Relaxed crystal structures

KScSeS (P3m1), relaxed in r2SCAN+rVV10:
{"group": "P3m1", "cell": {"a": 3.866, "c": 7.548}, "sites": [["Sc", "1a", 0, 0, 0], ["K", "1a", 0, 0, 0.4846], ["S", "1b", "1/3", "2/3", 0.1833], ["Se", "1c", "2/3", "1/3", 0.7953]]}

HgTaSeS (P3m1), relaxed in r2SCAN+rVV10:
{"group": "P3m1", "cell": {"a": 3.368, "c": 9.034}, "sites": [["Ta", "1b", "1/3", "2/3", 0], ["S", "1a", 0, 0, 0.1676], ["Se", "1a", 0, 0, 0.8107], ["Hg", "1c", "2/3", "1/3", 0.4833]]}

CsLaSeS (P3m1), relaxed in r2SCAN+rVV10:
{"group": "P3m1", "cell": {"a": 4.347, "c": 8.362}, "sites": [["La", "1a", 0, 0, 0], ["Cs", "1a", 0, 0, 0.4867], ["S", "1b", "1/3", "2/3", 0.1785], ["Se", "1c", "2/3", "1/3", 0.7976]]}

LiAlS2 (P3m1), relaxed in r2SCAN+rVV10:
{"group": "P3m1", "cell": {"a": 3.737, "c": 6.45}, "sites": [["Al", "1a", 0, 0, 0], ["S", "1a", 0, 0, 0.3296], ["Li", "1b", "1/3", "2/3", 0.4419], ["S", "1c", "2/3", "1/3", 0.848]]}

TlHfS2 (P3m1), relaxed in r2SCAN+rVV10:
{"group": "P3m1", "cell": {"a": 3.563, "c": 8.835}, "sites": [["Tl", "1a", 0, 0, 0], ["Hf", "1b", "1/3", "2/3", 0.4895], ["S", "1a", 0, 0, 0.6577], ["S", "1c", "2/3", "1/3", 0.3198]]}

TlScS2 (P3m1), relaxed in r2SCAN+rVV10:
{"group": "P3m1", "cell": {"a": 3.764, "c": 8.061}, "sites": [["Tl", "1a", 0, 0, 0], ["Sc", "1b", "1/3", "2/3", 0.4447], ["S", "1a", 0, 0, 0.6052], ["S", "1c", "2/3", "1/3", 0.2542]]}

TlLaTeSe (P3m1), relaxed in r2SCAN+rVV10:
{"group": "P3m1", "cell": {"a": 4.515, "c": 7.898}, "sites": [["La", "1a", 0, 0, 0], ["Tl", "1a", 0, 0, 0.4785], ["Se", "1b", "1/3", "2/3", 0.181], ["Te", "1c", "2/3", "1/3", 0.7471]]}

TlLaTeSe (P3m1), relaxed in r2SCAN:
{"group": "P3m1", "cell": {"a": 4.542, "c": 8.032}, "sites": [["La", "1a", 0, 0, 0], ["Tl", "1a", 0, 0, 0.4835], ["Se", "1b", "1/3", "2/3", 0.177], ["Te", "1c", "2/3", "1/3", 0.7504]]}

TlHfSeS (P3m1), relaxed in r2SCAN+rVV10:
{"group": "P3m1", "cell": {"a": 3.625, "c": 8.987}, "sites": [["Tl", "1a", 0, 0, 0], ["Hf", "1b", "1/3", "2/3", 0.5028], ["S", "1a", 0, 0, 0.6631], ["Se", "1c", "2/3", "1/3", 0.3192]]}

TlHfTeSe (P3m1), relaxed in r2SCAN+rVV10:
{"group": "P3m1", "cell": {"a": 3.797, "c": 9.459}, "sites": [["Tl", "1a", 0, 0, 0], ["Hf", "1b", "1/3", "2/3", 0.5095], ["Se", "1a", 0, 0, 0.6697], ["Te", "1c", "2/3", "1/3", 0.3138]]}

TlZrTeSe (P3m1), relaxed in r2SCAN+rVV10:
{"group": "P3m1", "cell": {"a": 3.83, "c": 9.367}, "sites": [["Tl", "1a", 0, 0, 0], ["Zr", "1b", "1/3", "2/3", 0.5066], ["Se", "1a", 0, 0, 0.67], ["Te", "1c", "2/3", "1/3", 0.306]]}

TlZrTe2 (P3m1), relaxed in r2SCAN+rVV10:
{"group": "P3m1", "cell": {"a": 3.936, "c": 9.65}, "sites": [["Tl", "1a", 0, 0, 0], ["Zr", "1b", "1/3", "2/3", 0.4747], ["Te", "1a", 0, 0, 0.6595], ["Te", "1c", "2/3", "1/3", 0.2863]]}

TlZrTe2 (P3m1), relaxed in r2SCAN:
{"group": "P3m1", "cell": {"a": 3.971, "c": 9.78}, "sites": [["Tl", "1a", 0, 0, 0], ["Zr", "1b", "1/3", "2/3", 0.4769], ["Te", "1a", 0, 0, 0.6585], ["Te", "1c", "2/3", "1/3", 0.2922]]}

TlHfTe2 (P3m1), relaxed in r2SCAN:
{"group": "P3m1", "cell": {"a": 3.944, "c": 9.904}, "sites": [["Tl", "1a", 0, 0, 0], ["Hf", "1b", "1/3", "2/3", 0.4844], ["Te", "1a", 0, 0, 0.6616], ["Te", "1c", "2/3", "1/3", 0.3053]]}

TlHfTeSe (P3m1), relaxed in r2SCAN:
{"group": "P3m1", "cell": {"a": 3.817, "c": 9.701}, "sites": [["Tl", "1a", 0, 0, 0], ["Hf", "1b", "1/3", "2/3", 0.4644], ["Te", "1a", 0, 0, 0.6535], ["Se", "1c", "2/3", "1/3", 0.3068]]}

TlHfSe2 (P3m1), relaxed in r2SCAN+rVV10:
{"group": "P3m1", "cell": {"a": 3.682, "c": 9.201}, "sites": [["Tl", "1a", 0, 0, 0], ["Hf", "1b", "1/3", "2/3", 0.4863], ["Se", "1a", 0, 0, 0.6597], ["Se", "1c", "2/3", "1/3", 0.3109]]}
